Relaxed crystal structures

Au5Sn6 (C2/m), relaxed in r2SCAN:
{"group": "C2/m", "cell": {"a": 6.665, "b": 11.567, "c": 7.487, "beta": 107.37}, "sites": [["Au", "2a", 0, 0, 0], ["Au", "4g", 0, 0.3694, 0], ["Au", "4h", 0, 0.185, 0.5], ["Sn", "4i", 0.2006, 0, 0.7237], ["Sn", "8j", 0.2155, 0.1855, 0.2183]]}

Sn3GeO4 (P4mm), relaxed in r2SCAN:
{"group": "P4mm", "cell": {"a": 5.295, "c": 4.831}, "sites": [["Ge", "1a", 0, 0, 0.214], ["Sn", "1b", 0.5, 0.5, 0.2576], ["Sn", "2c", 0.5, 0, 0.7722], ["O", "4d", 0.2453, 0.2453, 0.0151]]}

TiSn3O5 (P4mm), relaxed in r2SCAN:
{"group": "P4mm", "cell": {"a": 5.375, "c": 4.69}, "sites": [["Ti", "1a", 0, 0, 0.124], ["Sn", "1b", 0.5, 0.5, 0.2313], ["Sn", "2c", 0.5, 0, 0.725], ["O", "4d", 0.2484, 0.2484, -0.0106], ["O", "1a", 0, 0, 0.4868]]}

SnIBr (Pnma), relaxed in r2SCAN:
{"group": "Pnma", "cell": {"a": 9.17, "b": 4.406, "c": 10.924}, "sites": [["Sn", "4c", 0.3868, 0.25, 0.1585], ["Br", "4c", 0.1554, 0.25, 0.4508], ["I", "4c", -0.0099, 0.25, 0.8244]]}

SnBr2 (P-3m1), relaxed in r2SCAN:
{"group": "P-3m1", "cell": {"a": 4.346, "c": 6.584}, "sites": [["Sn", "1a", 0, 0, 0], ["Br", "2d", "1/3", "2/3", 0.252]]}

SnICl (P3m1), relaxed in r2SCAN:
{"group": "P3m1", "cell": {"a": 4.403, "c": 6.595}, "sites": [["Sn", "1a", 0, 0, 0], ["Cl", "1b", "1/3", "2/3", 0.2086], ["I", "1c", "2/3", "1/3", 0.7095]]}

SnIF (P4/nmm), relaxed in MS2:
{"group": "P4/nmm", "origin": 1, "cell": {"a": 4.134, "c": 9.436}, "sites": [["F", "2a", 0, 0, 0], ["Sn", "2c", 0, 0.5, 0.1516], ["I", "2c", 0, 0.5, 0.6803]]}

SnIF (Pmn21), relaxed in r2SCAN:
{"group": "Pmn2_1", "cell": {"a": 4.247, "b": 9.006, "c": 4.488}, "sites": [["Sn", "2a", 0, 0.156, 0], ["F", "2a", 0, 0.0035, 0.3597], ["I", "2a", 0, 0.6736, 0.8569]]}

SnIF (P21), relaxed in r2SCAN:
{"group": "P2_1", "cell": {"a": 4.672, "b": 4.39, "c": 8.54, "beta": 89.38}, "sites": [["Sn", "2a", 0.1383, 0, 0.1719], ["I", "2a", 0.2637, 0.9111, 0.6687], ["F", "2a", 0.1774, 0.3842, 0.0038]]}

Sn2OIF (Cccm), relaxed in MS2:
{"group": "Cccm", "cell": {"a": 5.83, "b": 13.153, "c": 5.795}, "sites": [["Sn", "8l", 0.2175, 0.9068, 0], ["O", "4a", 0, 0, 0.25], ["I", "4e", 0.25, 0.25, 0], ["F", "4b", 0, 0.5, 0.25]]}

Sn4O2IBrF2 (Pmna), relaxed in r2SCAN:
{"group": "Pmna", "cell": {"a": 5.722, "b": 12.962, "c": 5.751}, "sites": [["I", "2a", 0, 0, 0], ["Br", "2c", 0.5, 0.5, 0], ["Sn", "4h", 0, 0.1652, 0.468], ["Sn", "4h", 0, 0.3551, 0.0368], ["O", "4g", 0.25, 0.2599, 0.25], ["F", "4g", 0.25, 0.74, 0.25]]}

Sn4O2IBrF2 (Pmna), relaxed in MS2:
{"group": "Pmna", "cell": {"a": 5.753, "b": 12.795, "c": 5.777}, "sites": [["Sn", "4h", 0, 0.1629, 0.4694], ["Sn", "4h", 0, 0.3567, 0.0346], ["O", "4g", 0.25, 0.2594, 0.25], ["I", "2a", 0, 0, 0], ["Br", "2c", 0.5, 0.5, 0], ["F", "4g", 0.25, 0.74, 0.25]]}

Sn2OIF (P21/m), relaxed in r2SCAN:
{"group": "P2_1/m", "cell": {"a": 5.986, "b": 11.444, "c": 7.413, "beta": 113.2}, "sites": [["Sn", "2e", 0.0994, 0.25, 0.293], ["Sn", "2e", 0.8767, 0.25, 0.6656], ["Sn", "4f", 0.2972, 0.5062, 0.6783], ["O", "4f", 0.0056, 0.124, 0.4786], ["I", "2a", 0, 0, 0], ["I", "2e", 0.5468, 0.25, 0.0342], ["F", "4f", 0.4297, 0.6239, 0.4922]]}

Sn2OIF (P21/c), relaxed in r2SCAN:
{"group": "P2_1/a", "cell": {"a": 11.427, "b": 6.203, "c": 7.866, "beta": 111.26}, "sites": [["Sn", "4e", 0.043, 0.2123, 0.1406], ["Sn", "4e", 0.2873, 0.7838, 0.2356], ["O", "4e", 0.1151, 0.9175, 0.0793], ["F", "4e", 0.3745, 0.8873, 0.0339], ["I", "4e", 0.3551, 0.2015, 0.4459]]}

Sn2OIF (Ama2), relaxed in r2SCAN:
{"group": "Ama2", "cell": {"a": 5.784, "b": 13.241, "c": 6.057}, "sites": [["Sn", "4b", 0.25, 0.089, 0.235], ["Sn", "4b", 0.25, 0.9067, 0.8192], ["O", "4a", 0, 0, 0], ["F", "4a", 0, 0, 0.4495], ["I", "4b", 0.25, 0.7543, 0.221]]}

Sn2OIF (Ccc2), relaxed in r2SCAN:
{"group": "Ccc2", "cell": {"a": 5.814, "b": 13.359, "c": 5.794}, "sites": [["Sn", "8d", 0.2138, 0.0917, 0], ["O", "4a", 0, 0, 0.2395], ["I", "4c", 0.25, 0.25, 0.4795], ["F", "4b", 0, 0.5, 0.1943]]}
